Relaxed structures: Cmce BaSiN2(010) on Pnma YScO3(100)

1 cell of BaSiN2(010) on 1 of YScO3(100), with [100] along [001]; the film is strained by +4.2% and −3.3% in the plane and −0.7% along its normal. The learned potential PET-MAD placed the film on the substrate, for up to three pairs of terminations. DFT then relaxed up to 6 Å on each side of the interface, with the rest of the substrate held and the rest of the film rigid, and the same atoms of each slab alone.

The interface (16 Ba, 32 N, 42 O, 14 Sc, 16 Si and 14 Y atoms), relaxed in r2SCAN+rVV10:
134
Lattice="5.4169 0 0 0 7.8883 0 0 0 56" pbc="T T F"
O 3.432 0.138 7.16
O 3.432 3.809 7.159
O 0.574 1.974 7.607
Y 2.796 5.918 7.833
Sc 5.248 0.116 8.017
Sc 5.247 3.831 8.016
Y 2.654 1.975 8.171
O 4.911 5.918 8.17
O 1.573 4.487 9.116
O 1.574 7.346 9.115
O 4.4 0.506 9.764
O 4.399 3.435 9.763
O 1.989 1.973 10.438
Y 0.148 5.917 10.431
Sc 2.673 0.02 10.8
Sc 2.672 3.925 10.801
O 3.386 5.917 11.048
Y 5.303 1.973 11.191
O 1.044 4.484 11.946
O 1.046 7.349 11.946
O 3.734 0.532 12.557
O 3.734 3.413 12.557
O 0.702 1.972 13.333
Y 2.606 5.916 13.295
Sc 0 0 13.659
Sc 0 3.944 13.659
Y 2.811 1.972 14.023
O 4.715 5.916 13.985
O 1.683 4.476 14.76
O 1.683 7.357 14.76
O 4.392 0.532 15.415
O 4.392 3.413 15.415
O 2.006 1.972 16.19
Y 0.102 5.916 16.152
Sc 2.708 0 16.516
Sc 2.708 3.944 16.516
O 3.41 5.916 16.842
Y 5.314 1.972 16.88
O 1.025 4.476 17.618
O 1.025 7.357 17.618
O 3.734 0.532 18.272
O 3.734 3.413 18.272
O 0.702 1.972 19.048
Y 2.606 5.916 19.01
Sc 0 0 19.373
Sc 0 3.944 19.373
Y 2.811 1.972 19.737
O 4.715 5.916 19.7
O 1.683 4.476 20.475
O 1.683 7.357 20.475
O 4.4 0.493 21.137
O 4.351 3.371 21.097
Y 0.106 5.972 21.814
O 2.013 1.958 21.944
Sc 2.722 3.94 22.23
Sc 2.741 0.021 22.286
Y 5.282 1.956 22.619
O 3.419 5.91 22.591
O 0.933 4.418 23.167
O 1.032 7.355 23.337
O 3.842 0.565 23.996
O 3.732 3.411 24.009
Y 2.744 5.962 24.791
O 0.571 2.01 24.85
Sc 0.086 4.079 24.885
Sc 0.159 7.829 25.089
Y 2.597 2.116 25.545
O 4.805 5.935 25.488
O 1.824 4.239 25.85
O 2.01 7.747 25.904
Ba 0.413 4.768 28.145
Ba 3.025 7.633 28.313
N 1.737 2.248 28.739
N 4.427 2.297 28.702
N 0.31 7.569 28.749
N 3.087 4.875 28.776
Si 0.35 1.381 29.242
Si 3.074 3.176 29.265
Si 3.065 5.328 30.472
Si 0.327 7.108 30.454
N 0.337 0.927 30.998
N 3.065 3.624 31.023
N 1.691 6.217 30.978
N 4.396 6.236 31.049
Ba 0.346 3.691 31.741
Ba 3.042 0.871 31.767
Ba 3.045 4.802 33.699
Ba 0.339 7.623 33.7
N 0.339 4.826 34.387
N 3.046 7.598 34.391
N 1.692 2.266 34.453
N 4.401 2.267 34.456
Si 3.046 1.39 34.996
Si 0.339 3.145 34.992
Si 0.337 5.335 36.089
Si 3.044 7.088 36.091
N 1.685 6.219 36.632
N 4.396 6.206 36.627
N 3.047 0.883 36.697
N 0.339 3.653 36.694
Ba 0.335 0.862 37.382
Ba 3.049 3.675 37.386
Ba 0.336 4.802 39.345
Ba 3.047 7.623 39.346
N 3.047 4.826 40.033
N 0.337 7.598 40.036
N 1.693 2.267 40.102
N 4.401 2.266 40.099
Si 0.338 1.39 40.642
Si 3.047 3.145 40.638
Si 3.046 5.335 41.734
Si 0.336 7.088 41.736
N 0.338 0.883 42.343
N 3.048 3.653 42.34
N 1.688 6.206 42.273
N 4.394 6.219 42.278
Ba 3.043 0.862 43.028
Ba 0.341 3.675 43.032
Ba 3.047 4.808 44.983
Ba 0.338 7.648 44.992
N 1.691 2.282 45.716
N 4.402 2.284 45.719
N 0.339 4.823 45.679
N 3.045 7.635 45.681
Si 3.047 1.428 46.285
Si 0.339 3.141 46.284
Si 0.339 5.313 47.382
Si 3.046 7.142 47.383
N 1.69 6.231 47.864
N 4.399 6.225 47.859
N 3.043 0.933 47.989
N 0.338 3.635 47.988
Ba 0.339 0.611 48.707
Ba 3.048 3.958 48.71

The strained slab of Cmce BaSiN2(010) alone (16 Ba, 32 N and 16 Si atoms), relaxed in r2SCAN+rVV10:
64
Lattice="5.4169 0 0 0 7.8883 0 0 0 34.56" pbc="T T F"
Ba 0.324 4.592 7.035
Ba 3.033 7.862 7.037
N 3.032 4.871 7.655
N 0.324 7.583 7.656
N 1.679 2.282 7.799
N 4.387 2.284 7.799
Si 0.324 1.374 8.265
Si 3.032 3.192 8.265
Si 3.03 5.365 9.361
Si 0.322 7.088 9.361
N 1.673 6.223 9.916
N 4.382 6.23 9.915
N 0.323 0.876 9.972
N 3.032 3.689 9.973
Ba 3.03 0.862 10.675
Ba 0.321 3.7 10.671
Ba 3.028 4.81 12.615
Ba 0.322 7.632 12.616
N 0.321 4.834 13.303
N 3.029 7.606 13.306
N 1.675 2.274 13.368
N 4.384 2.275 13.372
Si 3.029 1.399 13.912
Si 0.322 3.153 13.908
Si 0.32 5.343 15.004
Si 3.027 7.096 15.006
N 1.668 6.227 15.548
N 4.379 6.214 15.543
N 3.029 0.891 15.612
N 0.322 3.661 15.609
Ba 0.318 0.871 16.298
Ba 3.032 3.683 16.302
Ba 0.319 4.81 18.261
Ba 3.03 7.632 18.262
N 3.03 4.834 18.949
N 1.675 2.275 19.018
N 4.383 2.274 19.014
N 0.32 7.606 18.952
Si 0.321 1.399 19.558
Si 3.03 3.153 19.554
Si 3.028 5.343 20.65
Si 0.319 7.096 20.652
N 1.67 6.214 21.189
N 4.377 6.227 21.194
N 0.321 0.891 21.258
N 3.03 3.661 21.255
Ba 3.026 0.871 21.944
Ba 0.323 3.683 21.948
Ba 3.03 4.816 23.898
Ba 0.321 7.656 23.907
N 1.674 2.29 24.632
N 4.384 2.292 24.635
N 0.322 4.831 24.594
N 3.028 7.644 24.596
Si 3.029 1.436 25.201
Si 0.322 3.15 25.2
Si 0.321 5.322 26.298
Si 3.029 7.15 26.298
N 1.673 6.239 26.78
N 4.382 6.233 26.775
N 3.026 0.941 26.905
N 0.321 3.643 26.904
Ba 0.321 0.619 27.622
Ba 3.03 3.966 27.626
